Relaxed structures from a DFT study of iPr-amd adsorbed on Cu(111)

They can include metastable forms and reference structures, such as a clean host or a free molecule. Learned potentials proposed many of the starting structures, and made any amorphous part.

A slab (C8Cu100H17N2), relaxed in rev-vdW-DF2 with the first 50 atoms held:
127
Lattice="12.7551 0 0 -6.3776 11.0463 0 0 0 25" pbc="T T F"
Cu 1.275 0.736 6
Cu 3.826 0.736 6
Cu 6.378 0.736 6
Cu 8.929 0.736 6
Cu 11.48 0.736 6
Cu 0 2.946 6
Cu 2.551 2.946 6
Cu 5.102 2.946 6
Cu 7.653 2.946 6
Cu 10.204 2.946 6
Cu -1.276 5.155 6
Cu 1.275 5.155 6
Cu 3.826 5.155 6
Cu 6.378 5.155 6
Cu 8.929 5.155 6
Cu -2.551 7.364 6
Cu 0 7.364 6
Cu 2.551 7.364 6
Cu 5.102 7.364 6
Cu 7.653 7.364 6
Cu -3.827 9.573 6
Cu -1.276 9.573 6
Cu 1.275 9.573 6
Cu 3.826 9.573 6
Cu 6.378 9.573 6
Cu 0 0 8.083
Cu 2.551 0 8.083
Cu 5.102 0 8.083
Cu 7.653 0 8.083
Cu 10.204 0 8.083
Cu -1.276 2.209 8.083
Cu 1.276 2.209 8.083
Cu 3.826 2.209 8.083
Cu 6.378 2.209 8.083
Cu 8.929 2.209 8.083
Cu -2.551 4.418 8.083
Cu 0 4.418 8.083
Cu 2.551 4.418 8.083
Cu 5.102 4.418 8.083
Cu 7.653 4.418 8.083
Cu -3.827 6.628 8.083
Cu -1.276 6.628 8.083
Cu 1.275 6.628 8.083
Cu 3.826 6.628 8.083
Cu 6.378 6.628 8.083
Cu -5.102 8.837 8.083
Cu -2.551 8.837 8.083
Cu 0 8.837 8.083
Cu 2.551 8.837 8.083
Cu 5.102 8.837 8.083
Cu -0.004 1.457 10.123
Cu 2.553 1.47 10.148
Cu 7.654 1.477 10.149
Cu 1.288 3.693 10.124
Cu 3.832 3.687 10.146
Cu 6.381 3.679 10.14
Cu 2.544 5.902 10.141
Cu 5.091 5.902 10.134
Cu -3.824 8.094 10.142
Cu -1.276 8.097 10.148
Cu 1.266 8.099 10.149
Cu 3.809 8.11 10.146
Cu 6.359 8.105 10.13
Cu -5.105 10.301 10.144
Cu -2.551 10.309 10.15
Cu 5.086 10.312 10.139
Cu 5.101 1.472 10.151
Cu 10.197 1.52 10.198
Cu -1.288 3.687 10.182
Cu 8.94 3.698 10.213
Cu -2.554 5.871 10.207
Cu -0.036 5.874 10.195
Cu 7.67 5.88 10.165
Cu -0.001 10.31 10.15
Cu 2.547 10.321 10.15
Cu 0.086 2.896 12.095
Cu 7.605 7.422 12.148
Cu 1.294 0.709 12.203
Cu 3.831 0.73 12.218
Cu 6.374 0.731 12.217
Cu 8.922 0.748 12.221
Cu 11.479 0.722 12.187
Cu 2.582 2.94 12.205
Cu 5.095 2.938 12.214
Cu 7.622 2.932 12.206
Cu 6.312 5.15 12.158
Cu 1.296 5.158 12.196
Cu 3.81 5.162 12.213
Cu -2.547 7.392 12.198
Cu -0.006 7.362 12.222
Cu 2.538 7.372 12.217
Cu 5.072 7.377 12.201
Cu -3.826 9.576 12.212
Cu -1.274 9.575 12.217
Cu 1.27 9.576 12.214
Cu 3.811 9.581 12.216
Cu 6.356 9.588 12.211
Cu 8.864 5.191 12.307
Cu 10.218 2.961 12.386
Cu -1.245 5.122 12.363
H -0.141 2.883 13.973
N -1.86 4.002 14.149
H 7.439 6.626 14.106
N 8.999 5.319 14.273
C -0.755 3.265 14.827
H 10.944 1.371 14.855
C 9.988 4.704 14.892
H 6.507 4.556 14.98
C 7.981 6.149 14.957
H 0.443 5.063 15.083
H -3.408 7.819 15.237
C 11.569 1.977 15.532
C 0.249 4.117 15.613
H 1.203 3.57 15.675
C 6.902 5.324 15.664
H -0.293 1.385 15.786
C 8.512 7.336 15.768
H 7.708 8.082 15.867
H 6.067 5.981 15.953
C -2.61 4.824 16.39
H 11 2.138 16.458
H -0.066 4.346 16.639
H 7.263 4.817 16.57
H -1.973 5.691 16.623
H -2.146 3.94 16.829
H -3.911 7.071 16.78
H 9.181 4.975 16.877

A slab (C8Cu100H17N2), relaxed in rev-vdW-DF2 with the first 50 atoms held:
127
Lattice="12.7551 0 0 -6.3776 11.0463 0 0 0 25" pbc="T T F"
Cu 1.275 0.736 6
Cu 3.826 0.736 6
Cu 6.378 0.736 6
Cu 8.929 0.736 6
Cu 11.48 0.736 6
Cu 0 2.946 6
Cu 2.551 2.946 6
Cu 5.102 2.946 6
Cu 7.653 2.946 6
Cu 10.204 2.946 6
Cu -1.276 5.155 6
Cu 1.275 5.155 6
Cu 3.826 5.155 6
Cu 6.378 5.155 6
Cu 8.929 5.155 6
Cu -2.551 7.364 6
Cu 0 7.364 6
Cu 2.551 7.364 6
Cu 5.102 7.364 6
Cu 7.653 7.364 6
Cu -3.827 9.573 6
Cu -1.276 9.573 6
Cu 1.275 9.573 6
Cu 3.826 9.573 6
Cu 6.378 9.573 6
Cu 0 0 8.083
Cu 2.551 0 8.083
Cu 5.102 0 8.083
Cu 7.653 0 8.083
Cu 10.204 0 8.083
Cu -1.276 2.209 8.083
Cu 1.276 2.209 8.083
Cu 3.826 2.209 8.083
Cu 6.378 2.209 8.083
Cu 8.929 2.209 8.083
Cu -2.551 4.418 8.083
Cu 0 4.418 8.083
Cu 2.551 4.418 8.083
Cu 5.102 4.418 8.083
Cu 7.653 4.418 8.083
Cu -3.827 6.628 8.083
Cu -1.276 6.628 8.083
Cu 1.275 6.628 8.083
Cu 3.826 6.628 8.083
Cu 6.378 6.628 8.083
Cu -5.102 8.837 8.083
Cu -2.551 8.837 8.083
Cu 0 8.837 8.083
Cu 2.551 8.837 8.083
Cu 5.102 8.837 8.083
Cu 2.544 1.48 10.141
Cu 10.197 1.471 10.147
Cu -1.281 3.684 10.144
Cu -2.548 5.89 10.134
Cu 0.002 5.89 10.145
Cu 5.092 5.893 10.141
Cu 7.647 5.891 10.142
Cu -3.827 8.101 10.146
Cu -1.273 8.099 10.134
Cu 1.271 8.104 10.144
Cu -5.107 10.312 10.15
Cu -2.554 10.315 10.142
Cu 2.549 10.317 10.147
Cu -0.005 1.476 10.151
Cu 5.122 1.467 10.179
Cu 7.64 1.481 10.206
Cu 1.271 3.686 10.15
Cu 3.83 3.68 10.15
Cu 6.392 3.668 10.18
Cu 8.901 3.664 10.183
Cu 2.545 5.893 10.15
Cu 3.821 8.103 10.151
Cu 6.373 8.103 10.15
Cu 0.002 10.343 10.183
Cu 5.102 10.31 10.151
Cu 1.266 0.74 12.216
Cu 3.788 0.742 12.181
Cu 8.963 0.716 12.209
Cu 11.489 0.732 12.219
Cu 10.232 2.939 12.19
Cu 0 2.95 12.217
Cu 2.534 2.955 12.216
Cu 5.062 2.968 12.207
Cu -1.274 5.159 12.207
Cu 1.268 5.159 12.22
Cu 3.81 5.165 12.217
Cu 6.354 5.186 12.181
Cu 8.944 5.196 12.163
Cu -2.554 7.366 12.211
Cu -0.003 7.36 12.207
Cu 2.547 7.362 12.217
Cu 5.094 7.37 12.216
Cu 7.647 7.376 12.209
Cu -1.304 9.539 12.163
Cu -3.841 9.573 12.209
Cu 1.295 9.553 12.19
Cu 3.834 9.567 12.219
Cu 6.375 9.575 12.219
Cu 6.374 0.735 12.348
Cu 7.652 2.949 12.348
H 8.52 4.656 14.11
H -1.061 10.184 14.11
N 6.356 0.885 14.313
N 7.517 2.887 14.313
C 6.885 1.916 14.981
H 10.116 3.054 15.028
C 8.181 4.033 14.974
H 1.121 9.591 15.031
C -0.688 10.787 14.975
H 3.797 0.788 15.19
H 6.335 5.159 15.192
C 9.485 3.666 15.691
C 0.275 9.837 15.693
C 4.412 0.069 15.755
C 7.264 4.98 15.756
H 10.04 4.584 15.936
H 7.771 5.95 15.878
H -0.248 8.899 15.937
H -2.558 10.195 15.876
C 6.71 2.018 16.482
H 9.333 3.106 16.625
H 0.685 10.245 16.627
H 5.777 2.558 16.702
H 4.597 0.48 16.756
H 6.999 4.615 16.756
H 6.647 1.035 16.952
H 7.53 2.562 16.951

A slab (C8Cu100H17N2), relaxed in rev-vdW-DF2 with the first 50 atoms held:
127
Lattice="12.7551 0 0 -6.3776 11.0463 0 0 0 25" pbc="T T F"
Cu 1.275 0.736 6
Cu 3.826 0.736 6
Cu 6.378 0.736 6
Cu 8.929 0.736 6
Cu 11.48 0.736 6
Cu 0 2.946 6
Cu 2.551 2.946 6
Cu 5.102 2.946 6
Cu 7.653 2.946 6
Cu 10.204 2.946 6
Cu -1.276 5.155 6
Cu 1.275 5.155 6
Cu 3.826 5.155 6
Cu 6.378 5.155 6
Cu 8.929 5.155 6
Cu -2.551 7.364 6
Cu 0 7.364 6
Cu 2.551 7.364 6
Cu 5.102 7.364 6
Cu 7.653 7.364 6
Cu -3.827 9.573 6
Cu -1.276 9.573 6
Cu 1.275 9.573 6
Cu 3.826 9.573 6
Cu 6.378 9.573 6
Cu 0 0 8.083
Cu 2.551 0 8.083
Cu 5.102 0 8.083
Cu 7.653 0 8.083
Cu 10.204 0 8.083
Cu -1.276 2.209 8.083
Cu 1.276 2.209 8.083
Cu 3.826 2.209 8.083
Cu 6.378 2.209 8.083
Cu 8.929 2.209 8.083
Cu -2.551 4.418 8.083
Cu 0 4.418 8.083
Cu 2.551 4.418 8.083
Cu 5.102 4.418 8.083
Cu 7.653 4.418 8.083
Cu -3.827 6.628 8.083
Cu -1.276 6.628 8.083
Cu 1.275 6.628 8.083
Cu 3.826 6.628 8.083
Cu 6.378 6.628 8.083
Cu -5.102 8.837 8.083
Cu -2.551 8.837 8.083
Cu 0 8.837 8.083
Cu 2.551 8.837 8.083
Cu 5.102 8.837 8.083
Cu 0.012 1.472 10.133
Cu 7.642 1.474 10.146
Cu 10.2 1.463 10.137
Cu -1.277 3.664 10.115
Cu 3.819 3.687 10.149
Cu 6.369 3.679 10.149
Cu 8.918 3.68 10.144
Cu -2.573 5.904 10.115
Cu 5.088 5.888 10.139
Cu 7.638 5.897 10.141
Cu -3.825 8.114 10.138
Cu 6.376 8.108 10.132
Cu -5.089 10.318 10.143
Cu -0.005 10.307 10.149
Cu 2.54 10.305 10.139
Cu 5.107 10.309 10.129
Cu 2.551 1.484 10.15
Cu 5.095 1.474 10.152
Cu 1.276 3.727 10.191
Cu 0.01 5.902 10.176
Cu 2.53 5.914 10.234
Cu -1.237 8.08 10.197
Cu 1.282 8.081 10.229
Cu 3.794 8.085 10.181
Cu -2.544 10.307 10.153
Cu -1.373 5.104 12.07
Cu 3.846 9.627 12.149
Cu 1.278 0.742 12.213
Cu 3.819 0.738 12.217
Cu 6.361 0.742 12.217
Cu 8.911 0.751 12.197
Cu 11.485 0.753 12.189
Cu -0.017 2.925 12.179
Cu 5.089 2.944 12.221
Cu 7.633 2.943 12.218
Cu 10.171 2.92 12.193
Cu 2.543 2.954 12.222
Cu 3.835 5.142 12.21
Cu 6.37 5.146 12.205
Cu 8.885 5.151 12.197
Cu -2.576 7.371 12.185
Cu 5.146 7.362 12.159
Cu 7.661 7.371 12.202
Cu -3.823 9.58 12.219
Cu -1.276 9.567 12.228
Cu 1.259 9.607 12.205
Cu 6.397 9.588 12.183
Cu 1.228 5.151 12.366
Cu 0.001 7.339 12.38
Cu 2.624 7.432 12.432
H -1.374 5.388 13.904
N 0.53 6.141 14.144
H 4.272 9.6 14.172
H 5.325 7.256 14.361
N 2.495 7.356 14.432
H 0.236 3.555 14.824
C -0.683 5.536 14.773
C 1.517 6.627 14.947
H -1.608 7.465 15.136
C 3.715 9.415 15.116
H 2.762 9.961 15.072
H -1.493 3.585 15.23
C 4.812 7.147 15.338
C -0.54 4.123 15.36
C 3.499 7.926 15.355
H 4.651 6.07 15.501
C -1.48 6.501 15.654
H -2.481 6.08 15.834
H 4.337 9.845 15.918
H 5.502 7.527 16.108
H -0.306 4.102 16.434
C 1.532 6.297 16.429
H 3.103 7.864 16.378
H -1.015 6.688 16.631
H 0.804 5.533 16.686
H 2.522 5.921 16.719
H 1.317 7.188 17.038

A slab (C8Cu100H17N2), relaxed in rev-vdW-DF2 with the first 50 atoms held:
127
Lattice="12.7551 0 0 -6.3776 11.0463 0 0 0 25" pbc="T T F"
Cu 1.275 0.736 6
Cu 3.826 0.736 6
Cu 6.378 0.736 6
Cu 8.929 0.736 6
Cu 11.48 0.736 6
Cu 0 2.946 6
Cu 2.551 2.946 6
Cu 5.102 2.946 6
Cu 7.653 2.946 6
Cu 10.204 2.946 6
Cu -1.276 5.155 6
Cu 1.275 5.155 6
Cu 3.826 5.155 6
Cu 6.378 5.155 6
Cu 8.929 5.155 6
Cu -2.551 7.364 6
Cu 0 7.364 6
Cu 2.551 7.364 6
Cu 5.102 7.364 6
Cu 7.653 7.364 6
Cu -3.827 9.573 6
Cu -1.276 9.573 6
Cu 1.275 9.573 6
Cu 3.826 9.573 6
Cu 6.378 9.573 6
Cu 0 0 8.083
Cu 2.551 0 8.083
Cu 5.102 0 8.083
Cu 7.653 0 8.083
Cu 10.204 0 8.083
Cu -1.276 2.209 8.083
Cu 1.276 2.209 8.083
Cu 3.826 2.209 8.083
Cu 6.378 2.209 8.083
Cu 8.929 2.209 8.083
Cu -2.551 4.418 8.083
Cu 0 4.418 8.083
Cu 2.551 4.418 8.083
Cu 5.102 4.418 8.083
Cu 7.653 4.418 8.083
Cu -3.827 6.628 8.083
Cu -1.276 6.628 8.083
Cu 1.275 6.628 8.083
Cu 3.826 6.628 8.083
Cu 6.378 6.628 8.083
Cu -5.102 8.837 8.083
Cu -2.551 8.837 8.083
Cu 0 8.837 8.083
Cu 2.551 8.837 8.083
Cu 5.102 8.837 8.083
Cu 0.005 1.469 10.126
Cu 2.548 1.477 10.142
Cu 5.096 1.476 10.149
Cu 7.643 1.477 10.145
Cu 10.203 1.474 10.14
Cu -1.281 3.69 10.134
Cu 3.824 3.692 10.145
Cu 6.376 3.682 10.149
Cu 8.921 3.686 10.147
Cu -2.559 5.901 10.139
Cu 5.094 5.891 10.146
Cu 7.648 5.894 10.148
Cu -3.828 8.105 10.148
Cu 6.37 8.1 10.142
Cu -5.098 10.307 10.14
Cu -2.553 10.31 10.15
Cu -0.007 10.308 10.143
Cu 2.542 10.309 10.136
Cu 5.101 10.304 10.132
Cu 1.279 3.717 10.177
Cu 0.021 5.886 10.182
Cu 2.536 5.906 10.232
Cu -1.268 8.097 10.152
Cu 1.299 8.08 10.203
Cu 3.792 8.076 10.194
Cu -0.034 2.909 12.137
Cu 1.273 0.732 12.198
Cu 3.823 0.734 12.215
Cu 6.369 0.74 12.212
Cu 11.474 0.736 12.193
Cu 8.916 0.756 12.185
Cu 2.572 2.929 12.182
Cu 5.11 2.939 12.218
Cu 7.647 2.949 12.217
Cu 10.186 2.946 12.202
Cu 3.866 5.137 12.21
Cu -1.319 5.163 12.173
Cu 6.388 5.151 12.214
Cu 8.917 5.159 12.215
Cu -2.565 7.373 12.215
Cu -0.031 7.382 12.219
Cu 5.123 7.361 12.189
Cu 7.657 7.369 12.208
Cu -3.833 9.578 12.217
Cu -1.289 9.58 12.217
Cu 1.253 9.592 12.186
Cu 3.831 9.6 12.153
Cu 6.382 9.581 12.193
Cu 1.272 5.162 12.35
Cu 2.565 7.382 12.512
H 0.077 3.527 14.011
H 3.538 9.837 14.18
N 1.293 5.142 14.32
H 5.211 7.897 14.419
N 2.524 7.117 14.501
H 2.233 2.671 14.872
C 0.53 4.018 14.909
H 1.942 9.712 14.978
C 1.924 6.054 15.063
C 3.014 9.5 15.101
H -1.275 5.191 15.167
C 4.763 7.705 15.414
C 3.269 8.028 15.396
C 1.379 2.901 15.53
H 0.769 1.987 15.612
C -0.7 4.432 15.722
H 4.947 6.648 15.658
H -1.352 3.556 15.866
H 3.411 10.127 15.915
H 5.298 8.338 16.139
H 2.897 7.891 16.42
H 1.772 3.131 16.529
C 1.978 5.891 16.574
H -0.463 4.841 16.714
H 1.526 4.96 16.9
H 3.019 5.895 16.927
H 1.446 6.714 17.075
